Relaxed structures from a DFT study of the reaction SiMe3(NMe2) → SiMe3* + NMe2* (dissociative adsorption) on bare GaAs(110)

They can include metastable forms and reference structures, such as a clean host or a free molecule. Learned potentials proposed many of the starting structures, and made any amorphous part.

A slab (As30C5Ga30H15NSi), relaxed in r2SCAN+rVV10 with the first 24 atoms held:
82
Lattice="11.9803 0 0 0 11.2952 0 0 0 27.5" pbc="T T F"
As 1.997 1.584 6
As 5.99 1.583 6
As 9.984 1.584 6
As 1.997 7.231 6
As 5.99 7.231 6
As 9.984 7.231 6
Ga 0 0.397 6.671
Ga 3.993 0.396 6.671
Ga 7.987 0.396 6.671
Ga 0 6.044 6.671
Ga 3.993 6.044 6.671
Ga 7.987 6.044 6.671
Ga 1.996 2.787 8.159
Ga 5.99 2.787 8.159
Ga 9.984 2.787 8.159
As 0 4.211 8.239
As 3.993 4.21 8.239
As 7.987 4.21 8.239
Ga 1.997 8.434 8.158
Ga 5.99 8.434 8.159
Ga 9.984 8.434 8.158
As 0 9.858 8.238
As 3.993 9.858 8.238
As 7.987 9.858 8.238
Ga 0.007 0.024 10.216
Ga 3.991 0.021 10.213
Ga 7.993 0.032 10.21
As 2.006 1.464 10.248
As 5.985 1.457 10.244
As 9.99 1.456 10.232
Ga 0.002 5.623 10.243
Ga 7.977 5.622 10.241
As 2.001 7.045 10.21
As 5.981 7.047 10.207
As 9.978 7.045 10.215
Ga 3.991 5.598 10.3
Ga 1.999 8.412 12.245
Ga 6 8.444 12.217
As 3.989 9.827 12.155
As 11.973 9.82 12.15
As 7.996 9.852 12.154
Ga 5.945 2.803 12.336
Ga 9.979 2.797 12.318
As 0.013 4.203 12.261
As 7.971 4.211 12.266
Ga 9.979 8.422 12.252
Ga 2.035 2.8 12.353
As 3.998 4.298 12.408
Ga 11.916 0.31 13.732
Ga 3.966 0.313 13.751
Ga 7.984 0.341 13.751
Ga 0.017 6.075 13.784
Ga 8.007 6.106 13.769
Ga 4.051 6.041 14.24
As 1.935 1.433 14.428
As 5.973 1.472 14.438
As 1.97 7.327 14.423
As 10.007 7.269 14.442
As 6.078 7.395 14.393
As 9.964 1.534 14.451
H 3.839 3.231 15.314
H 6.001 4.248 15.493
H 2.37 4.118 15.749
C 3.384 3.875 16.065
N 4.192 5.109 16.19
C 5.609 4.713 16.4
H 6.213 5.588 16.64
H 3.71 8.372 16.655
H 1.22 6.324 16.928
H 3.343 3.313 17.005
H 5.686 3.983 17.209
H 5.262 7.933 17.372
C 4.18 7.85 17.489
Si 3.613 6.089 17.629
C 1.765 5.936 17.789
H 1.453 4.905 17.966
H 3.902 8.368 18.411
H 1.459 6.525 18.659
H 4.171 4.246 19.232
C 4.374 5.316 19.153
H 5.453 5.463 19.212
H 3.93 5.794 20.03

A slab (As30C5Ga30H15NSi), relaxed in r2SCAN+rVV10 with the first 24 atoms held:
82
Lattice="11.9803 0 0 0 11.2952 0 0 0 27.5" pbc="T T F"
As 1.997 1.584 6
As 5.99 1.583 6
As 9.984 1.584 6
As 1.997 7.231 6
As 5.99 7.231 6
As 9.984 7.231 6
Ga 0 0.397 6.671
Ga 3.993 0.396 6.671
Ga 7.987 0.396 6.671
Ga 0 6.044 6.671
Ga 3.993 6.044 6.671
Ga 7.987 6.044 6.671
Ga 1.996 2.787 8.159
Ga 5.99 2.787 8.159
Ga 9.984 2.787 8.159
As 0 4.211 8.239
As 3.993 4.21 8.239
As 7.987 4.21 8.239
Ga 1.997 8.434 8.158
Ga 5.99 8.434 8.159
Ga 9.984 8.434 8.158
As 0 9.858 8.238
As 3.993 9.858 8.238
As 7.987 9.858 8.238
Ga 3.997 0.024 10.209
Ga 7.979 0.024 10.218
Ga 11.973 0.029 10.212
As 2 1.455 10.242
As 5.981 1.467 10.249
As 9.976 1.456 10.235
Ga 0.009 5.625 10.235
Ga 7.987 5.62 10.243
As 2.006 7.048 10.209
As 5.988 7.038 10.206
As 9.988 7.048 10.217
Ga 3.994 5.596 10.306
As 4.006 9.82 12.14
Ga 1.996 8.444 12.224
Ga 5.989 8.401 12.238
As 7.991 9.822 12.156
As 11.974 9.849 12.157
Ga 2.042 2.799 12.333
Ga 9.989 2.803 12.319
As 0.017 4.216 12.25
As 7.971 4.208 12.267
Ga 9.985 8.426 12.255
Ga 5.949 2.803 12.354
As 3.984 4.296 12.42
Ga 4.036 0.296 13.736
Ga 8.048 0.316 13.738
Ga 0.007 0.34 13.752
Ga 7.958 6.082 13.794
Ga 11.956 6.107 13.764
Ga 3.91 6.027 14.269
As 6.043 1.437 14.429
As 2.034 1.45 14.427
As 6 7.332 14.425
As 9.956 7.272 14.443
As 1.907 7.401 14.402
As 10.008 1.536 14.451
H 1.232 4.177 15.133
H 5.469 4.018 15.538
H 3.904 3.189 15.6
C 4.564 3.876 16.131
H 0.117 5.143 16.145
C 0.914 4.39 16.155
N 3.89 5.181 16.322
H 0.485 3.462 16.539
H 5.792 5.991 16.781
H 4.852 3.423 17.084
Si 2.313 4.979 17.239
C 4.775 6.022 17.17
H 4.437 7.056 17.168
H 1.861 7.428 17.351
H 2.742 2.69 18.12
C 1.885 6.596 18.057
H 4.792 5.645 18.199
H 0.88 6.499 18.479
C 2.611 3.684 18.552
H 2.564 6.846 18.873
H 1.723 3.647 19.189
H 3.465 3.895 19.198

A slab (As30C5Ga30H15NSi), relaxed in r2SCAN+rVV10 with the first 24 atoms held:
82
Lattice="11.9803 0 0 0 11.2952 0 0 0 27.5" pbc="T T F"
As 1.997 1.584 6
As 5.99 1.583 6
As 9.984 1.584 6
As 1.997 7.231 6
As 5.99 7.231 6
As 9.984 7.231 6
Ga 0 0.397 6.671
Ga 3.993 0.396 6.671
Ga 7.987 0.396 6.671
Ga 0 6.044 6.671
Ga 3.993 6.044 6.671
Ga 7.987 6.044 6.671
Ga 1.996 2.787 8.159
Ga 5.99 2.787 8.159
Ga 9.984 2.787 8.159
As 0 4.211 8.239
As 3.993 4.21 8.239
As 7.987 4.21 8.239
Ga 1.997 8.434 8.158
Ga 5.99 8.434 8.159
Ga 9.984 8.434 8.158
As 0 9.858 8.238
As 3.993 9.858 8.238
As 7.987 9.858 8.238
Ga 3.995 0.001 10.23
Ga 7.987 0.003 10.231
Ga 11.978 0.001 10.23
As 1.996 1.434 10.233
As 5.99 1.437 10.234
As 9.984 1.437 10.234
Ga 0 5.643 10.235
Ga 3.992 5.641 10.237
Ga 7.987 5.641 10.234
As 1.997 7.075 10.225
As 5.99 7.073 10.229
As 9.982 7.076 10.232
As 0.002 4.218 12.236
As 3.989 4.222 12.239
As 7.985 4.211 12.234
As 0.001 9.848 12.212
As 4 9.845 12.21
As 7.985 9.86 12.22
Ga 1.999 2.791 12.305
Ga 5.981 2.794 12.307
Ga 9.986 2.793 12.308
Ga 2.002 8.426 12.294
Ga 5.997 8.426 12.297
Ga 9.98 8.436 12.3
Ga 4.002 0.377 13.775
Ga 7.984 0.396 13.787
Ga 11.969 0.38 13.778
Ga 7.985 6.052 13.795
Ga 11.978 6.053 13.811
Ga 3.983 6.015 13.866
As 1.998 1.546 14.443
As 5.984 1.579 14.463
As 9.983 1.577 14.463
As 5.994 7.241 14.459
As 9.978 7.243 14.466
As 1.991 7.261 14.455
H 0.571 4.387 15.594
H 3.813 4.866 15.711
H 2.813 3.614 16.462
C 0.167 4.219 16.6
H 11.073 4.422 16.579
C 3.418 4.489 16.701
H 0.289 3.15 16.79
H 4.017 7.069 16.994
H 0.36 7.563 17.114
H 4.318 4.17 17.243
N 2.677 5.494 17.386
C 3.502 6.595 17.84
Si 1.023 5.288 17.881
C 0.213 6.964 18.015
H 11.116 6.837 18.158
H 2.894 7.359 18.324
H 4.272 6.262 18.55
H 0.584 7.536 18.868
H 1.37 3.445 19.511
C 0.894 4.428 19.539
H 11.831 4.282 19.831
H 1.379 5.01 20.326

A slab (As30C5Ga30H15NSi), relaxed in r2SCAN+rVV10 with the first 24 atoms held:
82
Lattice="11.9803 0 0 0 11.2952 0 0 0 27.5" pbc="T T F"
As 1.997 1.584 6
As 5.99 1.583 6.001
As 9.984 1.584 6
As 1.997 7.231 6
As 5.99 7.231 6
As 9.984 7.231 6
Ga 0 0.397 6.671
Ga 3.993 0.396 6.671
Ga 7.987 0.396 6.671
Ga 0 6.044 6.671
Ga 3.993 6.044 6.671
Ga 7.987 6.044 6.671
Ga 1.996 2.787 8.159
Ga 5.99 2.787 8.159
Ga 9.984 2.787 8.159
As 0 4.211 8.239
As 3.993 4.21 8.238
As 7.987 4.21 8.238
Ga 1.997 8.434 8.158
Ga 5.99 8.434 8.159
Ga 9.984 8.434 8.158
As 0 9.858 8.238
As 3.994 9.858 8.238
As 7.987 9.858 8.238
Ga 0.007 0.024 10.216
Ga 3.992 0.021 10.213
Ga 7.994 0.031 10.21
As 2.006 1.463 10.249
As 5.986 1.457 10.244
As 9.99 1.455 10.232
Ga 0.002 5.623 10.243
Ga 7.977 5.621 10.241
As 2.001 7.045 10.21
As 5.981 7.046 10.207
As 9.978 7.045 10.215
Ga 3.991 5.598 10.3
As 11.973 9.819 12.15
Ga 2 8.412 12.244
Ga 6.001 8.444 12.218
As 3.99 9.827 12.155
As 7.997 9.851 12.153
Ga 5.946 2.802 12.336
Ga 9.979 2.797 12.318
As 0.014 4.203 12.261
As 7.971 4.211 12.266
Ga 9.98 8.422 12.251
Ga 2.036 2.8 12.353
As 3.998 4.297 12.408
Ga 11.916 0.31 13.732
Ga 3.965 0.313 13.751
Ga 7.984 0.34 13.75
Ga 0.017 6.076 13.784
Ga 8.008 6.106 13.769
Ga 4.052 6.04 14.238
As 1.935 1.432 14.428
As 5.974 1.471 14.438
As 1.971 7.327 14.423
As 10.007 7.269 14.442
As 6.078 7.394 14.394
As 9.964 1.534 14.451
H 3.848 3.225 15.309
H 6.008 4.251 15.491
H 2.377 4.109 15.743
C 3.39 3.867 16.059
N 4.195 5.103 16.188
C 5.613 4.711 16.398
H 6.213 5.588 16.642
H 3.713 8.363 16.661
H 1.222 6.306 16.917
H 3.348 3.304 16.999
H 5.691 3.978 17.205
H 5.261 7.921 17.385
C 4.179 7.838 17.496
Si 3.611 6.077 17.629
C 1.762 5.92 17.781
H 1.452 4.887 17.956
H 3.896 8.355 18.419
H 1.45 6.507 18.649
H 4.165 4.228 19.227
C 4.368 5.299 19.152
H 5.447 5.446 19.215
H 3.92 5.773 20.03

A slab (As30C5Ga30H15NSi), relaxed in r2SCAN+rVV10 with the first 24 atoms held:
82
Lattice="11.9803 0 0 0 11.2952 0 0 0 27.5" pbc="T T F"
As 1.997 1.584 6
As 5.99 1.583 6
As 9.984 1.584 6
As 1.997 7.231 6
As 5.99 7.231 6
As 9.984 7.231 6
Ga 0 0.397 6.671
Ga 3.993 0.396 6.671
Ga 7.987 0.396 6.671
Ga 0 6.044 6.671
Ga 3.993 6.044 6.671
Ga 7.987 6.044 6.671
Ga 1.996 2.787 8.159
Ga 5.99 2.787 8.159
Ga 9.984 2.787 8.159
As 0 4.211 8.239
As 3.993 4.21 8.239
As 7.987 4.21 8.239
Ga 1.997 8.434 8.158
Ga 5.99 8.434 8.159
Ga 9.984 8.434 8.158
As 0 9.858 8.238
As 3.993 9.858 8.238
As 7.987 9.858 8.238
Ga 0.006 0.005 10.226
Ga 3.994 0.005 10.227
Ga 7.99 0.001 10.226
As 2.004 1.444 10.232
As 5.993 1.434 10.233
As 9.983 1.431 10.226
Ga 7.977 5.635 10.237
Ga 11.975 5.649 10.228
As 2.005 7.063 10.229
As 5.984 7.066 10.211
As 9.973 7.068 10.226
Ga 4.002 5.616 10.277
As 0 4.174 12.196
As 7.971 4.208 12.239
As 11.968 9.844 12.205
As 4.012 9.854 12.22
As 7.977 9.855 12.207
Ga 2.06 2.821 12.292
Ga 5.948 2.8 12.296
Ga 9.962 2.779 12.296
As 4.014 4.288 12.327
Ga 5.994 8.404 12.27
Ga 9.972 8.432 12.282
Ga 2.008 8.47 12.251
Ga 11.94 0.393 13.748
Ga 3.984 0.402 13.772
Ga 7.962 0.386 13.779
Ga 11.872 5.968 13.77
Ga 7.972 6.061 13.788
As 2.043 6.983 14.231
As 1.963 1.562 14.399
Ga 4.242 5.717 14.378
As 6.062 7.334 14.441
As 5.975 1.579 14.457
As 9.959 1.575 14.456
As 9.971 7.229 14.463
H 11.672 9.356 15.631
H 1.165 10.372 15.556
H 2.264 4.198 15.965
N 4.209 4.976 16.09
C 0.635 9.603 16.124
H 3.931 9.291 16.201
Si 1.741 8.109 16.309
H 3.486 3.005 16.418
C 3.19 4.061 16.53
H 6.18 5.54 16.561
H 5.847 3.811 16.791
C 5.417 4.822 16.869
C 3.427 8.628 16.909
H 11.942 6.587 17.136
H 4.069 7.758 17.061
H 0.405 10.025 17.107
C 0.958 6.88 17.473
H 2.966 4.215 17.597
H 1.569 5.983 17.575
H 5.205 5.006 17.933
H 3.332 9.162 17.859
H 0.854 7.335 18.463

A slab (As30C5Ga30H15NSi), relaxed in r2SCAN+rVV10 with the first 24 atoms held:
82
Lattice="11.9803 0 0 0 11.2952 0 0 0 27.5" pbc="T T F"
As 1.997 1.584 6
As 5.99 1.583 6
As 9.984 1.584 6
As 1.997 7.231 6
As 5.99 7.231 6
As 9.984 7.231 6
Ga 0 0.397 6.671
Ga 3.993 0.396 6.671
Ga 7.987 0.396 6.671
Ga 0 6.044 6.671
Ga 3.993 6.044 6.671
Ga 7.987 6.044 6.671
Ga 1.996 2.787 8.159
Ga 5.99 2.787 8.159
Ga 9.984 2.787 8.159
As 0 4.211 8.239
As 3.993 4.21 8.239
As 7.987 4.21 8.239
Ga 1.997 8.434 8.158
Ga 5.99 8.434 8.159
Ga 9.984 8.434 8.158
As 0 9.858 8.238
As 3.993 9.858 8.238
As 7.987 9.858 8.238
Ga 0.006 0.006 10.225
Ga 3.994 0.006 10.227
Ga 7.991 0.002 10.226
As 2.003 1.446 10.233
As 5.993 1.435 10.233
As 9.984 1.432 10.226
Ga 7.976 5.633 10.238
Ga 11.975 5.649 10.229
As 2.005 7.062 10.228
As 5.984 7.065 10.21
As 9.973 7.068 10.226
Ga 4.002 5.615 10.278
As 0 4.176 12.199
As 7.969 4.208 12.241
Ga 2.007 8.47 12.247
As 11.968 9.843 12.203
As 4.012 9.853 12.218
As 7.977 9.855 12.205
Ga 2.06 2.821 12.296
Ga 5.947 2.8 12.298
Ga 9.962 2.781 12.296
As 4.014 4.289 12.328
Ga 5.995 8.404 12.268
Ga 9.972 8.432 12.282
Ga 11.94 0.392 13.744
Ga 3.984 0.399 13.771
Ga 7.962 0.385 13.779
Ga 11.873 5.971 13.772
Ga 7.971 6.062 13.79
As 2.043 6.989 14.231
As 1.963 1.558 14.4
Ga 4.24 5.723 14.377
As 6.062 7.338 14.439
As 5.974 1.575 14.458
As 9.959 1.574 14.454
As 9.971 7.229 14.464
H 1.109 10.374 15.542
H 11.638 9.328 15.651
H 2.255 4.214 15.963
N 4.198 4.997 16.096
H 3.906 9.378 16.114
C 0.605 9.597 16.124
Si 1.755 8.135 16.299
H 3.483 3.017 16.389
C 3.183 4.069 16.522
H 6.173 5.549 16.564
H 5.844 3.813 16.748
C 3.439 8.717 16.85
C 5.415 4.821 16.86
H 4.111 7.872 17.007
H 0.387 10.02 17.109
H 0.057 6.546 17.173
C 1.038 6.901 17.499
H 2.962 4.201 17.592
H 1.696 6.042 17.624
H 3.35 9.271 17.789
H 5.213 4.973 17.93
H 0.91 7.379 18.475

A slab (As30C5Ga30H15NSi), relaxed in r2SCAN+rVV10 with the first 24 atoms held:
82
Lattice="11.9803 0 0 0 11.2952 0 0 0 27.5" pbc="T T F"
As 1.997 1.584 6
As 5.99 1.583 6.001
As 9.984 1.584 6
As 1.997 7.231 6
As 5.99 7.231 6
As 9.984 7.231 6
Ga 0 0.397 6.671
Ga 3.993 0.396 6.671
Ga 7.987 0.396 6.671
Ga 0 6.044 6.671
Ga 3.993 6.044 6.671
Ga 7.987 6.044 6.671
Ga 1.996 2.787 8.159
Ga 5.99 2.787 8.159
Ga 9.984 2.787 8.159
As 0 4.211 8.239
As 3.993 4.21 8.238
As 7.987 4.21 8.238
Ga 1.997 8.434 8.158
Ga 5.99 8.434 8.159
Ga 9.984 8.434 8.158
As 0 9.858 8.238
As 3.994 9.858 8.238
As 7.987 9.858 8.238
Ga 0.006 0.005 10.225
Ga 3.994 0.005 10.226
Ga 7.989 0.001 10.225
As 2.003 1.445 10.233
As 5.993 1.435 10.233
As 9.983 1.431 10.226
Ga 7.977 5.633 10.237
Ga 11.975 5.649 10.228
As 2.005 7.062 10.228
As 5.984 7.065 10.211
As 9.973 7.067 10.226
Ga 4.002 5.615 10.278
As 0.001 4.175 12.198
As 7.971 4.208 12.24
Ga 2.008 8.47 12.248
As 11.968 9.843 12.203
As 4.013 9.853 12.218
As 7.977 9.855 12.205
Ga 2.061 2.819 12.294
Ga 5.947 2.801 12.298
Ga 9.963 2.78 12.296
As 4.013 4.289 12.328
Ga 5.994 8.404 12.269
Ga 9.971 8.431 12.281
Ga 11.942 0.39 13.746
Ga 3.986 0.399 13.77
Ga 7.963 0.385 13.779
Ga 11.872 5.97 13.771
Ga 7.97 6.061 13.79
As 2.042 6.989 14.231
As 1.965 1.557 14.4
Ga 4.238 5.721 14.379
As 6.06 7.336 14.44
As 5.976 1.576 14.457
As 9.961 1.573 14.455
As 9.97 7.23 14.463
H 11.661 9.355 15.626
H 1.14 10.396 15.607
H 2.262 4.198 15.963
N 4.201 4.991 16.097
C 0.613 9.599 16.14
H 3.91 9.335 16.179
Si 1.741 8.118 16.308
H 3.495 3.009 16.395
C 3.19 4.06 16.524
H 6.17 5.558 16.573
H 5.856 3.818 16.748
C 5.417 4.822 16.863
C 3.425 8.663 16.892
H 4.082 7.803 17.036
H 11.964 6.581 17.148
H 0.361 9.985 17.133
C 0.982 6.878 17.475
H 2.967 4.195 17.594
H 1.6 5.984 17.564
H 3.331 9.194 17.844
H 5.21 4.968 17.933
H 0.887 7.326 18.469
